Relaxed structures from a DFT study of Cu on Mo's site at the 1/2⟨111⟩ screw dislocation in Mo (Im-3m)

They can include metastable forms and reference structures, such as a clean host or a free molecule. Learned potentials proposed many of the starting structures, and made any amorphous part.

The defect in the dipole's cell (CuMo692), relaxed in PBEsol with the first 510 atoms held:
693
Lattice="26.8772 -24.396 1.3538 26.8772 24.396 -1.3538 0 0 8.1315" pbc="T T T"
Mo 27.551 21.079 -1.038
Mo 37.763 12.198 -0.619
Mo 18.612 9.994 -0.378
Mo 33.944 9.976 -0.445
Mo 33.944 14.419 -0.445
Mo 18.619 5.584 -0.28
Mo 22.465 7.778 -0.258
Mo 30.125 7.75 -0.296
Mo 26.304 9.98 -0.275
Mo 22.466 12.197 -0.3
Mo 30.128 12.197 -0.337
Mo 26.304 14.414 -0.275
Mo 22.464 16.616 -0.258
Mo 30.125 16.645 -0.294
Mo 30.104 3.303 -0.164
Mo 26.291 5.543 -0.197
Mo 26.291 18.851 -0.195
Mo 30.104 21.093 -0.162
Mo 18.591 1.157 -0.052
Mo 9.552 3.385 -0.087
Mo 22.445 3.35 -0.132
Mo 26.25 1.105 -0.048
Mo 26.25 23.29 -0.046
Mo 9.573 7.785 0.066
Mo 18.54 -3.298 0.217
Mo 14.756 -1.093 0.219
Mo 40.31 7.77 0.152
Mo 13.46 5.582 0.335
Mo 13.452 9.99 0.295
Mo 36.489 9.981 0.348
Mo 36.489 14.414 0.348
Mo 4.481 -1.073 0.375
Mo 50.574 -1.123 0.409
Mo 14.707 -5.544 0.492
Mo 8.275 1.167 0.533
Mo 17.328 7.789 0.514
Mo 32.672 7.75 0.537
Mo 32.672 12.197 0.495
Mo 32.671 16.646 0.538
Mo 4.43 3.369 0.609
Mo 21.183 9.991 0.593
Mo 28.854 9.975 0.601
Mo 25.027 12.197 0.622
Mo 21.183 14.403 0.593
Mo 28.854 14.42 0.602
Mo 10.887 -7.77 0.749
Mo 13.476 1.164 0.683
Mo 17.332 3.379 0.684
Mo 28.844 5.531 0.683
Mo 46.68 5.524 0.719
Mo 21.181 5.573 0.682
Mo 25.023 7.767 0.661
Mo 25.022 16.627 0.661
Mo 28.843 18.864 0.685
Mo 10.882 -3.336 0.824
Mo 28.804 1.088 0.845
Mo 24.998 3.333 0.777
Mo 8.274 5.585 0.841
Mo 24.997 21.062 0.779
Mo 24.946 -1.106 0.948
Mo 21.143 1.14 0.86
Mo 42.856 7.758 0.922
Mo 7.066 -5.528 0.996
Mo 17.288 -1.068 1.019
Mo 24.905 -18.852 1.096
Mo 24.905 -5.544 1.097
Mo 21.092 -3.304 1.065
Mo 12.16 3.405 1.129
Mo 12.16 7.783 1.13
Mo 39.037 9.986 1.128
Mo 32.578 -18.811 1.182
Mo 21.071 -16.646 1.194
Mo 28.732 -16.617 1.158
Mo 24.893 -14.415 1.175
Mo 21.069 -12.198 1.237
Mo 28.731 -12.198 1.2
Mo 24.893 -9.98 1.175
Mo 21.071 -7.75 1.196
Mo 28.732 -7.779 1.159
Mo 7.031 -1.067 1.238
Mo 17.253 -14.42 1.345
Mo 32.585 -14.402 1.279
Mo 17.252 -9.977 1.346
Mo 17.254 -5.528 1.26
Mo 35.217 7.758 1.334
Mo 16.033 9.992 1.327
Mo 35.216 12.198 1.302
Mo 35.217 16.638 1.335
Mo 13.438 -3.337 1.432
Mo 3.176 1.141 1.397
Mo 49.269 1.088 1.41
Mo 16.046 5.584 1.418
Mo 31.4 9.973 1.448
Mo 31.4 14.422 1.449
Mo 13.434 -12.198 1.52
Mo 13.433 -7.771 1.506
Mo 31.394 5.524 1.536
Mo 19.9 7.787 1.502
Mo 23.747 9.985 1.53
Mo 19.897 12.197 1.456
Mo 27.58 12.197 1.513
Mo 23.747 14.409 1.53
Mo 31.394 18.871 1.538
Mo 10.846 1.166 1.581
Mo 6.988 3.379 1.576
Mo 19.891 3.368 1.649
Mo 23.737 5.558 1.61
Mo 27.576 7.757 1.552
Mo 27.576 16.637 1.553
Mo 23.736 18.836 1.611
Mo 16.045 1.166 1.726
Mo 27.551 3.316 1.671
Mo 27.551 21.079 1.672
Mo 27.5 -23.273 1.845
Mo 9.613 -5.544 1.763
Mo 27.5 -1.123 1.845
Mo 23.697 1.122 1.766
Mo 23.645 -21.079 1.938
Mo 23.645 -3.317 1.94
Mo 19.838 -1.074 1.882
Mo 10.861 5.582 1.923
Mo 41.585 9.981 1.909
Mo 27.46 -18.837 2
Mo 27.46 -5.559 2.001
Mo 5.78 -3.297 2.04
Mo 9.564 -1.092 2.039
Mo 23.621 -16.638 2.058
Mo 31.297 -16.608 2.109
Mo 27.449 -14.409 2.081
Mo 23.616 -12.198 2.098
Mo 27.449 -9.986 2.081
Mo 23.62 -7.758 2.059
Mo 19.802 -5.525 2.075
Mo 15.989 -3.308 2.129
Mo 37.763 7.77 2.105
Mo 37.763 12.198 2.091
Mo 19.796 -14.423 2.162
Mo 31.3 -12.198 2.155
Mo 19.796 -9.974 2.163
Mo 1.927 -1.089 2.201
Mo 14.747 7.785 2.193
Mo 35.164 -14.403 2.285
Mo 15.981 -12.198 2.309
Mo 15.98 -7.759 2.277
Mo 51.823 1.105 2.303
Mo 5.729 1.157 2.31
Mo 14.768 3.384 2.347
Mo 18.612 9.994 2.332
Mo 33.944 9.976 2.265
Mo 33.944 14.419 2.266
Mo 47.969 3.303 2.419
Mo 18.619 5.584 2.431
Mo 30.125 7.75 2.415
Mo 26.304 9.98 2.436
Mo 22.466 12.197 2.411
Mo 30.128 12.197 2.373
Mo 26.304 14.414 2.436
Mo 30.125 16.645 2.417
Mo 12.16 -9.986 2.483
Mo 12.16 -5.555 2.483
Mo 12.159 -1.109 2.486
Mo 30.104 3.303 2.546
Mo 26.291 5.543 2.514
Mo 22.465 7.778 2.452
Mo 22.464 16.616 2.452
Mo 26.291 18.851 2.515
Mo 30.104 21.093 2.549
Mo 9.552 3.385 2.624
Mo 22.445 3.35 2.579
Mo 26.25 1.105 2.663
Mo 18.591 1.157 2.659
Mo 26.25 23.29 2.665
Mo 26.199 -21.062 2.832
Mo 8.331 -3.307 2.838
Mo 26.198 -3.333 2.834
Mo 22.392 -1.089 2.766
Mo 9.573 7.785 2.777
Mo 22.353 -18.865 2.926
Mo 30.016 -18.822 2.929
Mo 26.174 -16.628 2.949
Mo 26.174 -7.768 2.95
Mo 22.352 -5.531 2.928
Mo 18.54 -3.298 2.928
Mo 14.756 -1.093 2.93
Mo 40.31 7.77 2.862
Mo 22.342 -14.42 3.009
Mo 30.013 -14.404 3.018
Mo 26.17 -12.198 2.989
Mo 22.342 -9.975 3.01
Mo 30.013 -9.992 3.018
Mo 13.46 5.582 3.046
Mo 13.452 9.99 3.005
Mo 18.525 -16.647 3.072
Mo 33.869 -16.606 3.099
Mo 18.525 -12.198 3.116
Mo 18.525 -7.75 3.074
Mo 4.481 -1.073 3.086
Mo 50.574 -1.123 3.12
Mo 36.489 9.981 3.058
Mo 36.489 14.414 3.059
Mo 14.707 -5.544 3.203
Mo 8.275 1.167 3.243
Mo 17.328 7.789 3.224
Mo 32.672 7.75 3.247
Mo 32.672 12.197 3.205
Mo 32.671 16.646 3.249
Mo 37.745 -14.406 3.317
Mo 14.708 -9.982 3.263
Mo 4.43 3.369 3.32
Mo 21.183 9.991 3.303
Mo 28.854 9.975 3.312
Mo 25.027 12.197 3.332
Mo 21.183 14.403 3.303
Mo 28.854 14.42 3.313
Mo 13.476 1.164 3.394
Mo 17.332 3.379 3.394
Mo 28.844 5.531 3.393
Mo 46.68 5.524 3.429
Mo 21.181 5.573 3.393
Mo 25.023 7.767 3.371
Mo 25.022 16.627 3.372
Mo 28.844 18.864 3.396
Mo 10.887 -7.77 3.459
Mo 10.882 -3.336 3.535
Mo 24.998 3.333 3.488
Mo 24.997 21.062 3.489
Mo 21.143 1.14 3.571
Mo 28.804 1.088 3.556
Mo 8.274 5.585 3.552
Mo 42.856 7.758 3.633
Mo 28.753 -21.045 3.743
Mo 7.066 -5.528 3.707
Mo 17.288 -1.068 3.73
Mo 24.946 -1.106 3.658
Mo 24.905 -18.852 3.806
Mo 24.905 -5.544 3.808
Mo 21.092 -3.304 3.775
Mo 12.16 3.405 3.839
Mo 12.16 7.783 3.84
Mo 39.037 9.986 3.839
Mo 32.578 -18.811 3.893
Mo 21.071 -16.646 3.905
Mo 28.732 -16.617 3.869
Mo 24.893 -14.415 3.885
Mo 21.069 -12.198 3.948
Mo 28.731 -12.198 3.911
Mo 24.893 -9.98 3.886
Mo 21.071 -7.75 3.906
Mo 28.732 -7.779 3.869
Mo 7.031 -1.067 3.949
Mo 32.585 -14.402 3.989
Mo 17.254 -5.528 3.97
Mo 35.217 7.758 4.045
Mo 16.033 9.992 4.037
Mo 35.216 12.198 4.013
Mo 35.217 16.638 4.045
Mo 17.253 -14.42 4.055
Mo 17.253 -9.977 4.056
Mo 13.438 -3.337 4.143
Mo 3.176 1.141 4.108
Mo 49.269 1.088 4.12
Mo 16.046 5.584 4.129
Mo 13.434 -12.198 4.23
Mo 13.433 -7.771 4.217
Mo 31.394 5.524 4.246
Mo 19.9 7.787 4.213
Mo 23.747 9.985 4.24
Mo 31.4 9.973 4.158
Mo 19.897 12.197 4.166
Mo 27.58 12.197 4.223
Mo 23.747 14.409 4.24
Mo 31.4 14.422 4.159
Mo 31.394 18.871 4.248
Mo 10.846 1.166 4.292
Mo 6.988 3.379 4.286
Mo 23.737 5.558 4.321
Mo 27.576 7.757 4.262
Mo 27.576 16.637 4.264
Mo 23.736 18.836 4.321
Mo 16.045 1.166 4.437
Mo 27.551 3.316 4.381
Mo 19.891 3.368 4.359
Mo 27.551 21.079 4.383
Mo 9.613 -5.544 4.473
Mo 23.697 1.122 4.476
Mo 27.5 -23.273 4.556
Mo 23.645 -21.079 4.649
Mo 19.838 -1.074 4.593
Mo 27.5 -1.123 4.556
Mo 10.861 5.582 4.634
Mo 41.585 9.981 4.619
Mo 27.46 -18.837 4.71
Mo 27.46 -5.559 4.711
Mo 23.645 -3.317 4.651
Mo 9.564 -1.092 4.749
Mo 23.621 -16.638 4.768
Mo 31.297 -16.608 4.82
Mo 27.449 -14.409 4.792
Mo 23.616 -12.198 4.809
Mo 27.449 -9.986 4.792
Mo 23.62 -7.758 4.77
Mo 19.802 -5.525 4.785
Mo 5.78 -3.298 4.751
Mo 15.989 -3.308 4.839
Mo 37.763 7.77 4.815
Mo 37.763 12.198 4.802
Mo 19.796 -14.423 4.873
Mo 31.3 -12.198 4.865
Mo 19.796 -9.974 4.874
Mo 1.927 -1.089 4.911
Mo 14.747 7.785 4.903
Mo 35.164 -14.403 4.996
Mo 15.981 -12.198 5.019
Mo 15.98 -7.759 4.987
Mo 51.823 1.105 5.013
Mo 5.729 1.157 5.021
Mo 18.612 9.994 5.043
Mo 33.944 9.976 4.976
Mo 33.944 14.419 4.976
Mo 47.969 3.303 5.129
Mo 14.768 3.384 5.058
Mo 18.619 5.584 5.141
Mo 30.125 7.75 5.125
Mo 26.304 9.98 5.146
Mo 22.466 12.197 5.121
Mo 30.128 12.197 5.084
Mo 26.304 14.414 5.146
Mo 30.125 16.645 5.127
Mo 12.16 -9.986 5.193
Mo 12.16 -5.555 5.193
Mo 12.159 -1.109 5.196
Mo 26.291 5.543 5.224
Mo 22.465 7.778 5.163
Mo 22.464 16.616 5.163
Mo 26.291 18.851 5.226
Mo 30.104 3.303 5.257
Mo 9.552 3.385 5.334
Mo 22.445 3.35 5.289
Mo 30.104 21.093 5.259
Mo 26.25 1.105 5.373
Mo 18.591 1.157 5.369
Mo 26.25 23.29 5.375
Mo 26.199 -21.062 5.543
Mo 8.331 -3.307 5.549
Mo 26.198 -3.333 5.544
Mo 22.392 -1.089 5.476
Mo 9.573 7.785 5.487
Mo 22.353 -18.865 5.636
Mo 30.016 -18.822 5.64
Mo 22.352 -5.531 5.639
Mo 18.54 -3.298 5.638
Mo 14.756 -1.093 5.64
Mo 40.31 7.77 5.573
Mo 26.174 -16.628 5.66
Mo 22.342 -14.42 5.719
Mo 30.013 -14.404 5.729
Mo 26.17 -12.198 5.7
Mo 22.342 -9.975 5.72
Mo 30.013 -9.992 5.729
Mo 26.174 -7.768 5.661
Mo 13.452 9.99 5.716
Mo 18.525 -16.647 5.783
Mo 33.869 -16.606 5.809
Mo 18.525 -12.198 5.827
Mo 18.525 -7.75 5.785
Mo 4.481 -1.073 5.796
Mo 50.574 -1.123 5.83
Mo 13.46 5.582 5.756
Mo 36.489 9.981 5.769
Mo 36.489 14.414 5.769
Mo 14.707 -5.544 5.913
Mo 17.328 7.789 5.935
Mo 32.672 12.197 5.916
Mo 37.745 -14.406 6.027
Mo 14.708 -9.982 5.973
Mo 8.275 1.167 5.954
Mo 4.43 3.369 6.03
Mo 32.672 7.75 5.958
Mo 21.183 9.991 6.014
Mo 28.854 9.975 6.022
Mo 25.027 12.197 6.043
Mo 21.183 14.403 6.014
Mo 28.854 14.42 6.024
Mo 32.671 16.646 5.96
Mo 13.476 1.164 6.105
Mo 17.332 3.379 6.105
Mo 28.844 5.531 6.104
Mo 46.68 5.524 6.14
Mo 21.181 5.573 6.103
Mo 25.023 7.767 6.082
Mo 25.022 16.627 6.083
Mo 28.844 18.864 6.107
Mo 10.887 -7.77 6.17
Mo 10.882 -3.336 6.245
Mo 24.998 3.333 6.198
Mo 24.997 21.062 6.2
Mo 21.143 1.14 6.281
Mo 28.804 1.088 6.266
Mo 8.274 5.585 6.262
Mo 42.856 7.758 6.343
Mo 7.066 -5.528 6.417
Mo 17.288 -1.068 6.44
Mo 24.946 -1.106 6.369
Mo 28.753 -21.045 6.454
Mo 24.905 -18.852 6.517
Mo 24.905 -5.544 6.518
Mo 21.092 -3.304 6.486
Mo 39.037 9.986 6.549
Mo 32.578 -18.811 6.603
Mo 21.071 -16.646 6.615
Mo 28.732 -16.617 6.579
Mo 24.893 -14.415 6.596
Mo 28.731 -12.198 6.621
Mo 24.893 -9.98 6.596
Mo 21.071 -7.75 6.617
Mo 28.732 -7.779 6.58
Mo 12.16 3.405 6.55
Mo 12.16 7.783 6.551
Mo 32.585 -14.402 6.7
Mo 21.069 -12.198 6.658
Mo 17.254 -5.528 6.681
Mo 7.031 -1.067 6.659
Mo 16.033 9.992 6.748
Mo 35.216 12.198 6.724
Mo 17.253 -14.42 6.766
Mo 17.253 -9.977 6.767
Mo 3.176 1.141 6.819
Mo 49.269 1.088 6.83
Mo 16.046 5.584 6.839
Mo 35.217 7.758 6.756
Mo 35.217 16.638 6.756
Mo 13.434 -12.198 6.941
Mo 13.433 -7.771 6.927
Mo 13.438 -3.337 6.854
Mo 19.9 7.787 6.924
Mo 31.4 9.973 6.869
Mo 19.897 12.197 6.877
Mo 27.58 12.197 6.934
Mo 31.4 14.422 6.87
Mo 10.846 1.166 7.003
Mo 6.988 3.379 6.997
Mo 31.394 5.524 6.957
Mo 23.737 5.558 7.032
Mo 27.576 7.757 6.973
Mo 23.747 9.985 6.951
Mo 23.747 14.409 6.951
Mo 27.576 16.637 6.974
Mo 23.736 18.836 7.032
Mo 31.394 18.871 6.959
Mo 16.045 1.166 7.148
Mo 27.551 3.316 7.092
Mo 19.891 3.368 7.07
Mo 9.613 -5.544 7.184
Mo 23.697 1.122 7.187
Mo 27.5 -23.273 7.266
Mo 19.838 -1.074 7.304
Mo 27.5 -1.123 7.266
Mo 10.861 5.582 7.345
Mo 41.585 9.981 7.329
Mo 23.645 -21.079 7.359
Mo 27.46 -18.837 7.421
Mo 27.46 -5.559 7.421
Mo 23.645 -3.317 7.361
Mo 23.621 -16.638 7.479
Mo 31.297 -16.608 7.53
Mo 27.449 -14.409 7.502
Mo 23.616 -12.198 7.519
Mo 27.449 -9.986 7.502
Mo 23.62 -7.758 7.48
Mo 19.802 -5.525 7.496
Mo 5.78 -3.297 7.462
Mo 15.989 -3.308 7.55
Mo 9.564 -1.092 7.46
Mo 37.763 7.77 7.526
Mo 19.796 -14.423 7.583
Mo 31.3 -12.198 7.575
Mo 19.796 -9.974 7.584
Mo 1.927 -1.089 7.622
Mo 14.747 7.785 7.614
Mo 35.164 -14.403 7.705
Mo 15.981 -12.198 7.729
Mo 15.98 -7.759 7.698
Mo 51.823 1.105 7.724
Mo 5.729 1.157 7.732
Mo 47.969 3.303 7.84
Mo 14.768 3.384 7.769
Mo 12.16 -9.986 7.904
Mo 12.16 -5.555 7.904
Mo 12.159 -1.109 7.907
Mo 22.392 -1.089 8.187
Mo 26.199 -21.062 8.253
Mo 22.353 -18.865 8.346
Mo 22.352 -5.531 8.349
Mo 8.33 -3.307 8.26
Mo 26.198 -3.333 8.254
Mo 30.016 -18.822 8.35
Mo 26.174 -16.628 8.37
Mo 22.342 -14.42 8.429
Mo 30.013 -14.404 8.439
Mo 26.17 -12.198 8.41
Mo 22.342 -9.975 8.43
Mo 30.013 -9.992 8.439
Mo 26.174 -7.768 8.371
Mo 18.525 -16.647 8.493
Mo 33.869 -16.606 8.519
Mo 18.525 -12.198 8.537
Mo 18.525 -7.75 8.495
Mo 37.745 -14.406 8.737
Mo 14.708 -9.982 8.684
Mo 28.753 -21.045 9.164
Mo 14.742 12.197 -0.549
Mo 18.612 14.403 -0.376
Mo 44.131 5.526 -0.093
Mo 37.782 -1.195 0.086
Mo 40.311 3.334 0.082
Mo 33.885 -3.382 0.196
Mo 46.756 -3.369 0.305
Mo 42.906 -1.16 0.404
Mo 36.49 5.544 0.404
Mo 46.71 1.071 0.533
Mo 17.321 12.198 0.468
Mo 37.744 -9.992 0.604
Mo 37.744 -5.638 0.574
Mo 36.451 1.085 0.66
Mo 32.658 3.296 0.677
Mo 21.177 18.823 0.688
Mo 41.625 -7.79 0.844
Mo 42.865 3.308 0.78
Mo 32.619 -1.16 0.933
Mo 41.636 -3.368 1.028
Mo 28.757 -3.35 1.027
Mo 45.486 -5.583 1.083
Mo 39.021 1.112 1.128
Mo 39.036 5.555 1.127
Mo 32.587 -5.582 1.168
Mo 36.526 -3.399 1.195
Mo 49.318 -3.35 1.227
Mo 32.584 -9.994 1.276
Mo 45.458 -1.159 1.318
Mo 16.035 14.403 1.329
Mo 36.454 -12.199 1.45
Mo 36.447 -7.794 1.418
Mo 35.208 3.305 1.471
Mo 19.897 16.611 1.506
Mo 41.623 1.099 1.591
Mo 45.416 3.296 1.577
Mo 40.331 -9.992 1.652
Mo 40.326 -5.563 1.675
Mo 31.364 1.071 1.719
Mo 35.178 -1.175 1.844
Mo 44.201 -7.787 1.873
Mo 31.318 -3.368 1.949
Mo 41.583 5.544 1.851
Mo 31.299 -7.785 2.105
Mo 44.198 -3.379 2.06
Mo 35.162 -5.579 2.177
Mo 40.383 -1.117 2.165
Mo 48.016 -1.142 2.222
Mo 37.758 3.338 2.171
Mo 14.741 12.196 2.161
Mo 35.162 -9.993 2.283
Mo 33.943 5.527 2.348
Mo 18.613 14.402 2.333
Mo 44.16 1.069 2.39
Mo 39.036 -12.198 2.483
Mo 39.043 -7.786 2.485
Mo 39.06 -3.385 2.472
Mo 33.916 1.064 2.572
Mo 44.132 5.528 2.618
Mo 30.059 -1.141 2.742
Mo 42.916 -5.581 2.788
Mo 37.727 -1.146 2.809
Mo 40.315 3.338 2.794
Mo 30.02 -5.573 2.922
Mo 33.897 -3.377 2.89
Mo 46.758 -3.368 3.018
Mo 33.875 -12.197 3.142
Mo 33.871 -7.788 3.089
Mo 42.919 -1.159 3.122
Mo 36.489 5.544 3.114
Mo 46.712 1.071 3.244
Mo 17.321 12.199 3.179
Mo 37.743 -9.99 3.314
Mo 37.749 -5.571 3.268
Mo 36.449 1.092 3.366
Mo 32.657 3.296 3.388
Mo 21.176 18.822 3.399
Mo 41.616 -7.773 3.547
Mo 42.865 3.308 3.493
Mo 32.617 -1.16 3.642
Mo 41.633 -3.378 3.739
Mo 28.757 -3.35 3.738
Mo 45.486 -5.58 3.794
Mo 39.037 1.124 3.836
Mo 39.036 5.555 3.839
Mo 32.587 -5.579 3.879
Mo 36.441 -3.378 3.934
Mo 49.316 -3.351 3.937
Mo 32.583 -9.993 3.988
Mo 45.457 -1.16 4.031
Mo 16.035 14.403 4.038
Mo 36.457 -7.773 4.127
Mo 36.456 -12.199 4.16
Mo 35.209 3.309 4.182
Mo 19.897 16.61 4.216
Mo 41.625 1.091 4.307
Mo 45.416 3.295 4.287
Mo 40.331 -9.99 4.36
Mo 40.324 -5.572 4.407
Mo 31.362 1.071 4.43
Mo 44.202 -7.788 4.584
Mo 35.155 -1.158 4.552
Mo 41.584 5.544 4.563
Mo 31.316 -3.367 4.656
Mo 31.299 -7.784 4.815
Mo 44.177 -3.378 4.783
Mo 35.157 -5.581 4.885
Mo 40.346 -1.148 4.862
Mo 48.015 -1.141 4.933
Mo 37.759 3.339 4.882
Mo 14.743 12.196 4.872
Mo 35.162 -9.993 4.991
Mo 18.613 14.402 5.045
Mo 44.158 1.064 5.102
Mo 33.942 5.528 5.058
Mo 39.037 -12.198 5.193
Mo 39.03 -7.786 5.188
Mo 39.014 -3.386 5.204
Mo 33.913 1.07 5.284
Mo 44.131 5.527 5.328
Mo 42.911 -5.579 5.497
Mo 30.059 -1.141 5.453
Mo 37.69 -1.116 5.506
Mo 40.316 3.337 5.505
Mo 30.019 -5.572 5.633
Mo 33.875 -3.378 5.613
Mo 46.756 -3.369 5.726
Mo 33.873 -7.786 5.8
Mo 42.896 -1.175 5.83
Mo 36.49 5.544 5.825
Mo 33.876 -12.197 5.853
Mo 17.323 12.197 5.89
Mo 37.743 -9.992 6.023
Mo 37.747 -5.563 5.999
Mo 46.71 1.07 5.955
Mo 36.451 1.101 6.082
Mo 32.657 3.297 6.098
Mo 21.177 18.823 6.109
Mo 42.865 3.305 6.205
Mo 41.627 -7.794 6.256
Mo 28.755 -3.349 6.448
Mo 32.616 -1.159 6.356
Mo 45.486 -5.583 6.505
Mo 41.547 -3.4 6.478
Mo 39.052 1.112 6.544
Mo 39.037 5.555 6.55
Mo 32.587 -5.582 6.591
Mo 36.437 -3.368 6.643
Mo 49.316 -3.35 6.648
Mo 32.585 -9.992 6.697
Mo 45.455 -1.161 6.741
Mo 16.034 14.404 6.749
Mo 36.449 -7.79 6.831
Mo 36.455 -12.198 6.87
Mo 35.208 3.308 6.896
Mo 19.897 16.61 6.927
Mo 41.623 1.083 7.013
Mo 45.416 3.296 6.998
Mo 40.329 -9.992 7.07
Mo 40.329 -5.637 7.1
Mo 31.364 1.072 7.141
Mo 44.2 -7.787 7.293
Mo 35.169 -1.159 7.27
Mo 41.584 5.544 7.272
Mo 31.317 -3.368 7.369
Mo 31.299 -7.785 7.526
Mo 44.188 -3.382 7.477
Mo 35.159 -5.584 7.598
Mo 40.291 -1.196 7.585
Mo 48.014 -1.142 7.643
Mo 37.762 3.335 7.593
Mo 35.163 -9.992 7.703
Mo 44.156 1.063 7.809
Mo 33.943 5.526 7.769
Mo 39.037 -12.2 7.903
Mo 39.037 -7.804 7.903
Cu 39.035 -3.527 7.903
Mo 33.918 1.063 7.996
Mo 42.914 -5.585 8.207
Mo 30.06 -1.141 8.163
Mo 30.02 -5.573 8.343
Mo 33.873 -7.787 8.512
Mo 33.874 -12.199 8.563
